Relaxed structures from a DFT study of MoCl5 adsorbed on β-Si3N4(0001) with 6.0 NH2 and 6.0 NH per nm²

They can include metastable forms and reference structures, such as a clean host or a free molecule. Learned potentials proposed many of the starting structures, and made any amorphous part.

A slab (Cl5H45MoN69Si45, net moment 1 μB), relaxed in r2SCAN+rVV10 with the first 60 atoms held:
165
Lattice="13.1581 0 0 -6.5791 11.3953 0 0 0 30" pbc="T T F"
H 10.907 0.976 5
H 6.859 1.361 5
H 1.971 1.461 5
H 4.328 4.775 5
H 0.28 5.159 5
H 8.55 5.26 5
H -2.251 8.573 5
H 6.859 8.957 5
H 1.971 9.058 5
H 4.546 1.866 5.36
H -0.657 2.727 5.36
H 9.268 3.005 5.359
H -2.033 5.664 5.36
H 5.922 6.525 5.36
H 2.689 6.803 5.359
H 4.546 9.463 5.36
H -0.657 10.323 5.36
H -3.89 10.602 5.359
N 8.772 0 6.197
Si 10.487 0.212 6.197
Si 7.731 1.379 6.197
Si 1.52 2.207 6.197
N -0.203 2.392 6.197
N 4.609 2.426 6.197
N 8.752 2.779 6.197
N 2.193 3.798 6.197
Si 3.908 4.011 6.197
Si 1.152 5.177 6.197
Si 8.099 6.006 6.197
N -1.97 6.225 6.197
N 6.376 6.191 6.197
N 2.173 6.577 6.197
N -4.386 7.597 6.197
Si -2.672 7.809 6.197
Si 7.731 8.975 6.197
Si 1.52 9.804 6.197
N -0.203 9.989 6.197
N 4.609 10.023 6.197
N -4.406 10.375 6.197
N 4.386 0 7.649
N 10.985 1.02 7.649
N 1.97 1.372 7.649
N 6.782 1.406 7.649
Si 5.059 1.591 7.649
Si -1.152 2.42 7.649
Si 9.251 3.586 7.649
N -2.193 3.799 7.649
N 4.406 4.818 7.649
N 0.203 5.205 7.649
N 8.549 5.171 7.649
Si -1.52 5.389 7.649
Si 5.427 6.218 7.649
Si 2.672 7.384 7.649
N 4.386 7.597 7.649
N -2.173 8.617 7.649
N 1.97 8.969 7.649
N 6.782 9.003 7.649
Si 5.059 9.188 7.649
Si -1.152 10.017 7.649
Si -3.908 11.183 7.649
N 8.774 -0.001 9.121
Si 10.494 0.2 9.103
Si 7.74 1.388 9.103
Si 1.508 2.209 9.106
N -0.218 2.387 9.1
N 4.611 2.411 9.1
N 8.761 2.792 9.093
N 2.191 3.797 9.12
Si 3.91 4.003 9.105
Si 1.159 5.189 9.105
Si 8.085 6.008 9.104
N -1.961 6.21 9.094
N 6.36 6.188 9.092
N 2.181 6.59 9.093
N -4.388 7.598 9.122
Si -2.668 7.795 9.104
Si 7.736 8.986 9.105
Si 1.507 9.805 9.104
N -0.219 9.988 9.094
N 4.616 10.01 9.092
N -4.403 10.394 9.095
N 4.396 4.811 10.549
N 10.991 1.001 10.553
N 1.958 1.383 10.569
N 6.796 1.407 10.553
Si 5.078 1.583 10.559
Si -1.159 2.402 10.571
Si 9.252 3.607 10.555
N 0.22 5.218 10.555
N 8.54 5.178 10.552
Si -1.498 5.388 10.562
Si 5.414 6.205 10.558
Si 2.667 7.398 10.56
N 4.386 7.597 10.642
N -2.176 8.599 10.552
N 1.947 8.968 10.552
N 6.792 9.018 10.552
Si 5.073 9.183 10.557
Si -1.168 9.998 10.556
Si -3.914 11.196 10.561
N -2.195 11.391 10.648
N -2.184 3.797 10.651
N 4.576 2.468 11.929
N 8.749 2.732 11.927
N 6.428 6.213 11.929
N -2.011 6.261 11.935
N 2.168 6.533 11.943
N -0.163 9.998 11.935
N 4.559 10.051 11.933
N -4.412 10.321 11.942
Si 10.461 0.222 12.013
Si 7.738 1.363 12.011
Si 1.54 2.249 12.018
N -0.154 2.404 11.967
Si 3.911 4.041 12.033
Si 1.138 5.173 12.033
Si 8.121 6.008 12.023
Si -2.684 7.827 12.027
Si 7.709 8.954 12.024
Si 1.531 9.792 12.022
N 2.18 11.381 12.147
N 2.203 3.814 12.156
N -4.388 7.601 12.168
H 9.497 2.685 12.62
H -0.492 3.092 12.644
H -2.401 5.63 12.635
H 2.914 6.498 12.637
H 6.081 6.87 12.628
H 4.16 9.418 12.626
H -3.653 10.238 12.62
H -0.551 10.6 12.656
H 4.783 1.985 12.795
H 1.525 0.422 13.417
H 2.98 1.067 13.366
N 10.847 1.148 13.401
N 6.785 1.349 13.448
N 4.355 4.919 13.43
N 0.134 5.066 13.418
N 8.692 5.188 13.426
N -2.261 8.737 13.425
N 6.7 8.87 13.416
N 2.095 8.984 13.432
N 2.002 1.325 13.492
H 11.811 1.379 13.581
H 8.399 4.238 13.591
H 5.326 5.136 13.59
H -0.525 5.806 13.601
H 1.792 8.04 13.618
H -1.289 8.884 13.649
H 6.046 9.627 13.557
H 6.424 2.224 13.803
H 7.163 0.814 14.216
H 10.385 0.872 14.256
H 3.868 4.662 14.281
H 0.605 4.764 14.263
H 8.687 5.732 14.277
H -2.813 8.578 14.256
H 7.208 8.698 14.274
H 2.136 9.535 14.277
Cl 4.347 1.546 15.414
Cl -0.187 1.838 15.614
Mo 2.07 1.607 15.819
Cl 2.225 3.968 15.843
Cl -4.621 10.653 15.788
Cl 2.236 1.577 18.079

A slab (Cl5H45MoN69Si45, net moment 1 μB), relaxed in r2SCAN+rVV10 with the first 60 atoms held:
165
Lattice="13.1581 0 0 -6.5791 11.3953 0 0 0 30" pbc="T T F"
H 10.907 0.976 5
H 6.859 1.361 5
H 1.971 1.461 5
H 4.328 4.775 5
H 0.28 5.159 5
H 8.55 5.26 5
H -2.251 8.573 5
H 6.859 8.957 5
H 1.971 9.058 5
H 4.546 1.866 5.36
H -0.657 2.727 5.36
H 9.268 3.005 5.359
H -2.033 5.664 5.36
H 5.922 6.525 5.36
H 2.689 6.803 5.359
H 4.546 9.463 5.36
H -0.657 10.323 5.36
H -3.89 10.602 5.359
N 8.772 0 6.197
Si 10.487 0.212 6.197
Si 7.731 1.379 6.197
Si 1.52 2.207 6.197
N -0.203 2.392 6.197
N 4.609 2.426 6.197
N 8.752 2.779 6.197
N 2.193 3.798 6.197
Si 3.908 4.011 6.197
Si 1.152 5.177 6.197
Si 8.099 6.006 6.197
N -1.97 6.225 6.197
N 6.376 6.191 6.197
N 2.173 6.577 6.197
N -4.386 7.597 6.197
Si -2.672 7.809 6.197
Si 7.731 8.975 6.197
Si 1.52 9.804 6.197
N -0.203 9.989 6.197
N 4.609 10.023 6.197
N -4.406 10.375 6.197
N 4.386 0 7.649
N 10.985 1.02 7.649
N 1.97 1.372 7.649
N 6.782 1.406 7.649
Si 5.059 1.591 7.649
Si -1.152 2.42 7.649
Si 9.251 3.586 7.649
N -2.193 3.799 7.649
N 4.406 4.818 7.649
N 0.203 5.205 7.649
N 8.549 5.171 7.649
Si -1.52 5.389 7.649
Si 5.427 6.218 7.649
Si 2.672 7.384 7.649
N 4.386 7.597 7.649
N -2.173 8.617 7.649
N 1.97 8.969 7.649
N 6.782 9.003 7.649
Si 5.059 9.188 7.649
Si -1.152 10.017 7.649
Si -3.908 11.183 7.649
N 8.773 -0.001 9.125
Si 10.492 0.203 9.106
Si 7.739 1.388 9.103
Si 1.511 2.209 9.103
N -0.217 2.399 9.102
N 4.616 2.412 9.09
N 8.762 2.79 9.093
N 2.19 3.802 9.128
Si 3.913 3.996 9.102
Si 1.157 5.19 9.109
Si 8.082 6.009 9.1
N -1.956 6.211 9.097
N 6.358 6.192 9.091
N 2.174 6.594 9.102
N -4.385 7.598 9.122
Si -2.666 7.798 9.102
Si 7.737 8.987 9.103
Si 1.507 9.805 9.105
N -0.217 9.985 9.093
N 4.616 10.012 9.093
N -4.402 10.391 9.091
N 1.974 1.387 10.549
N 4.406 4.799 10.549
N 8.53 5.177 10.547
Si 5.405 6.207 10.55
N 6.79 9.013 10.549
N 10.982 1.009 10.561
N 6.796 1.419 10.551
Si 5.076 1.577 10.55
Si -1.163 2.408 10.564
Si 9.242 3.606 10.554
N 0.221 5.221 10.581
Si -1.506 5.387 10.562
Si 2.661 7.407 10.568
N 4.377 7.599 10.644
N -2.164 8.595 10.551
N 1.951 8.977 10.56
Si 5.074 9.184 10.556
Si -1.158 9.999 10.559
Si -3.911 11.199 10.556
N -2.19 11.385 10.639
N -2.195 3.801 10.652
N -0.14 2.404 11.936
N 4.562 2.438 11.922
N 8.744 2.729 11.931
N 6.414 6.224 11.916
N -0.151 10.008 11.94
N 4.575 10.055 11.938
N -4.413 10.315 11.925
Si 10.475 0.222 12.025
Si 7.716 1.365 12.023
Si 1.557 2.195 12.032
Si 3.924 4.015 12.022
Si 1.186 5.158 12.031
Si 8.098 6.009 12.01
N -2.032 6.251 11.951
N 2.174 6.537 11.969
Si -2.699 7.84 12.017
Si 7.713 8.956 12.019
Si 1.544 9.809 12.032
N 8.771 0.011 12.169
N 2.206 3.796 12.19
N 8.762 7.592 12.158
H 4.16 1.812 12.619
H -2.522 5.629 12.598
H 6.06 6.865 12.625
H 4.16 9.426 12.626
H -3.66 10.263 12.614
H -0.508 10.66 12.636
H 9.453 2.775 12.656
H 2.924 6.52 12.66
H -0.672 2.435 12.797
H -0.573 5.992 13.216
N 6.727 1.296 13.429
N 2.137 1.352 13.405
H -0.456 4.412 13.444
N 4.421 4.885 13.404
N 8.634 5.179 13.41
N -2.289 8.771 13.402
N 6.726 8.871 13.427
N 2.153 9.008 13.428
H 1.852 0.394 13.539
N 10.955 1.077 13.459
H 5.404 5.067 13.532
N 0.11 5.262 13.476
H 6.056 2.029 13.601
H 8.3 4.25 13.611
H -1.308 8.946 13.556
H 6.051 9.599 13.599
H 1.822 8.082 13.652
H 11.881 0.907 13.828
H 10.292 1.021 14.221
H 7.173 0.986 14.28
H 2.112 1.877 14.269
H 3.956 4.655 14.269
H 8.758 5.723 14.25
H -2.694 8.414 14.259
H 7.203 8.597 14.275
H 2.152 9.574 14.266
Cl -2.092 5.087 15.504
Cl 2.439 5.891 15.579
Cl -0.143 7.738 15.595
Cl 0.586 3.13 15.671
Mo 0.197 5.437 15.766
Cl 0.073 5.42 18.021
